Relaxed surfaces of SrPd6Ga4 (P-6m2)

Miller indices refer to the conventional cell with roughly a = 7.4 Å, c = 4.0 Å. A slab's termination, or an adsorbate's site, needn't be the most stable one. Unless it was free, the lattice is the bulk crystal's, which may come from another functional.

A (0001) slab (12 Ga, 18 Pd and 3 Sr atoms), relaxed in r2SCAN+rVV10 with the first 16 atoms held:
33
Lattice="7.2834 0 0 -3.6417 6.3076 0 0 0 25.2635" pbc="T T F"
Sr 0 0 6.263
Ga 0 4.205 6.453
Pd 3.642 0.445 6.61
Pd 2.207 2.931 6.61
Pd 5.077 2.931 6.61
Ga 2.177 1.257 8.45
Ga 5.106 1.257 8.45
Pd 0 2.532 8.413
Ga 3.642 3.793 8.45
Pd -1.449 5.042 8.413
Pd 1.449 5.042 8.413
Sr 0 0 10.395
Pd 3.642 0.415 10.395
Pd 2.18 2.947 10.395
Pd 5.103 2.947 10.395
Ga 0 4.205 10.395
Ga 2.207 1.274 12.366
Ga 5.076 1.274 12.366
Pd 0 2.537 12.357
Ga 3.642 3.759 12.366
Pd -1.445 5.039 12.357
Pd 1.445 5.039 12.357
Pd 3.642 0.414 14.305
Pd 2.18 2.947 14.305
Pd 5.104 2.947 14.305
Sr 0 0 14.441
Ga 0 4.205 14.357
Pd 0 2.495 16.209
Pd -1.481 5.06 16.209
Pd 1.481 5.06 16.209
Ga 2.294 1.324 16.375
Ga 4.99 1.324 16.375
Ga 3.642 3.659 16.375

A (0001) slab with O added as an adsorbate (12 Ga, 1 O, 18 Pd and 3 Sr atoms), relaxed in r2SCAN+rVV10 with the first 16 atoms held:
34
Lattice="7.2834 0 0 -3.6417 6.3076 0 0 0 25.2635" pbc="T T F"
Sr 0 0 6.263
Ga 0 4.205 6.453
Pd 3.642 0.445 6.61
Pd 2.207 2.931 6.61
Pd 5.077 2.931 6.61
Ga 2.177 1.257 8.45
Ga 5.106 1.257 8.45
Pd 0 2.532 8.413
Ga 3.642 3.793 8.45
Pd -1.449 5.042 8.413
Pd 1.449 5.042 8.413
Sr 0 0 10.395
Pd 3.642 0.415 10.395
Pd 2.18 2.947 10.395
Pd 5.103 2.947 10.395
Ga 0 4.205 10.395
Pd 0 2.536 12.346
Pd -1.445 5.039 12.346
Pd 1.445 5.039 12.346
Ga 2.219 1.281 12.385
Ga 5.064 1.281 12.384
Ga 3.642 3.745 12.385
Pd 3.642 0.422 14.334
Pd 2.187 2.942 14.334
Pd 5.097 2.942 14.334
Ga 0.001 4.205 14.324
Sr 0 0 14.433
Pd 0.001 2.528 16.197
Pd -1.451 5.043 16.197
Pd 1.453 5.043 16.197
Ga 2.192 1.265 16.383
Ga 5.094 1.264 16.383
Ga 3.643 3.777 16.383
O 3.643 2.102 17.325

A (0001) slab with CO added as an adsorbate (1 C, 12 Ga, 1 O, 18 Pd and 3 Sr atoms), relaxed in r2SCAN+rVV10 with the first 17 atoms held:
35
Lattice="7.2834 0 0 -3.6417 6.3076 0 0 0 25.2635" pbc="T T F"
Ga 2.292 1.323 6.385
Ga 4.992 1.323 6.385
Ga 3.642 3.662 6.385
Pd 0 2.495 6.545
Pd -1.481 5.06 6.545
Pd 1.481 5.06 6.545
Sr 0 0 8.323
Ga 0 4.205 8.393
Pd 3.642 0.415 8.452
Pd 2.18 2.947 8.452
Pd 5.104 2.947 8.452
Ga 2.212 1.277 10.395
Ga 5.072 1.277 10.395
Pd 0 2.543 10.395
Ga 3.642 3.754 10.395
Pd -1.44 5.036 10.395
Pd 1.44 5.036 10.395
Sr 0 0.001 12.33
Pd 3.642 0.412 12.369
Pd 2.177 2.948 12.369
Pd 5.106 2.948 12.369
Ga 0 4.205 12.389
Ga 2.139 1.236 14.27
Ga 5.145 1.236 14.27
Ga 3.642 3.839 14.269
Pd 0 2.537 14.388
Pd -1.445 5.04 14.387
Pd 1.445 5.041 14.387
Pd 3.642 0.468 16.169
Pd 2.225 2.922 16.168
Pd 5.059 2.922 16.169
Ga 0 4.206 16.359
Sr 0 0 16.534
C 3.642 2.105 17.489
O 3.641 2.106 18.672

A (0001) slab with CO added as an adsorbate (1 C, 12 Ga, 1 O, 18 Pd and 3 Sr atoms), relaxed in r2SCAN+rVV10 with the first 17 atoms held:
35
Lattice="7.2834 0 0 -3.6417 6.3076 0 0 0 25.2635" pbc="T T F"
Ga 2.292 1.323 6.385
Ga 4.992 1.323 6.385
Ga 3.642 3.662 6.385
Pd 0 2.495 6.545
Pd -1.481 5.06 6.545
Pd 1.481 5.06 6.545
Sr 0 0 8.323
Ga 0 4.205 8.393
Pd 3.642 0.415 8.452
Pd 2.18 2.947 8.452
Pd 5.104 2.947 8.452
Ga 2.212 1.277 10.395
Ga 5.072 1.277 10.395
Pd 0 2.543 10.395
Ga 3.642 3.754 10.395
Pd -1.44 5.036 10.395
Pd 1.44 5.036 10.395
Pd 3.651 0.41 12.361
Pd 5.106 2.948 12.358
Pd 2.18 2.957 12.361
Ga 0 4.205 12.387
Sr 3.625 6.298 12.352
Ga 2.148 1.24 14.251
Ga 5.109 1.258 14.306
Ga 3.644 3.795 14.306
Pd -0.002 2.531 14.362
Pd -1.451 5.041 14.362
Pd 1.45 5.042 14.413
Pd 5.085 2.936 16.14
Pd 3.579 0.426 16.22
Pd 2.158 2.886 16.22
Ga -0.016 4.196 16.365
Sr 3.544 6.251 16.609
C 2.341 1.352 17.508
O 1.627 0.939 18.371

A (0001) slab with CO added as an adsorbate (1 C, 12 Ga, 1 O, 18 Pd and 3 Sr atoms), relaxed in r2SCAN+rVV10 with the first 17 atoms held:
35
Lattice="7.2834 0 0 -3.6417 6.3076 0 0 0 25.2635" pbc="T T F"
Ga 2.292 1.323 6.385
Ga 4.992 1.323 6.385
Ga 3.642 3.662 6.385
Pd 0 2.495 6.545
Pd -1.481 5.06 6.545
Pd 1.481 5.06 6.545
Sr 0 0 8.323
Ga 0 4.205 8.393
Pd 3.642 0.415 8.452
Pd 2.18 2.947 8.452
Pd 5.104 2.947 8.452
Ga 2.212 1.277 10.395
Ga 5.072 1.277 10.395
Pd 0 2.543 10.395
Ga 3.642 3.754 10.395
Pd -1.44 5.036 10.395
Pd 1.44 5.036 10.395
Sr 3.623 6.296 12.349
Pd 3.652 0.408 12.362
Pd 5.103 2.946 12.361
Pd 2.18 2.957 12.362
Ga 0 4.205 12.386
Ga 2.15 1.24 14.241
Ga 5.109 1.252 14.308
Ga 3.639 3.796 14.309
Pd -0.007 2.529 14.358
Pd -1.454 5.034 14.358
Pd 1.446 5.039 14.424
Pd 5.072 2.927 16.148
Pd 3.571 0.423 16.209
Pd 2.153 2.876 16.21
Ga -0.032 4.185 16.367
Sr 3.624 6.296 16.552
C 2.63 1.513 17.627
O 2.332 1.341 18.752

A (0001) slab with CO added as an adsorbate (1 C, 12 Ga, 1 O, 18 Pd and 3 Sr atoms), relaxed in r2SCAN+rVV10 with the first 17 atoms held:
35
Lattice="7.2834 0 0 -3.6417 6.3076 0 0 0 25.2635" pbc="T T F"
Ga 2.292 1.323 6.385
Ga 4.992 1.323 6.385
Ga 3.642 3.662 6.385
Pd 0 2.495 6.545
Pd -1.481 5.06 6.545
Pd 1.481 5.06 6.545
Sr 0 0 8.323
Ga 0 4.205 8.393
Pd 3.642 0.415 8.452
Pd 2.18 2.947 8.452
Pd 5.104 2.947 8.452
Ga 2.212 1.277 10.395
Ga 5.072 1.277 10.395
Pd 0 2.543 10.395
Ga 3.642 3.754 10.395
Pd -1.44 5.036 10.395
Pd 1.44 5.036 10.395
Pd 2.174 2.955 12.348
Pd 3.635 0.416 12.361
Pd 5.1 2.945 12.371
Ga -0.01 4.208 12.374
Sr -3.626 6.296 12.371
Ga 5.124 1.236 14.299
Ga 2.193 1.288 14.309
Ga 3.618 3.773 14.329
Pd -1.479 5.05 14.344
Pd 0.022 2.53 14.369
Pd 1.449 5.023 14.353
Pd 3.633 0.435 16.124
Pd 5.08 2.894 16.132
Pd 2.18 2.944 16.322
Ga -0.062 4.223 16.292
Sr 0.052 0.063 16.566
C 2.648 3.809 17.946
O 3.147 4.67 18.569
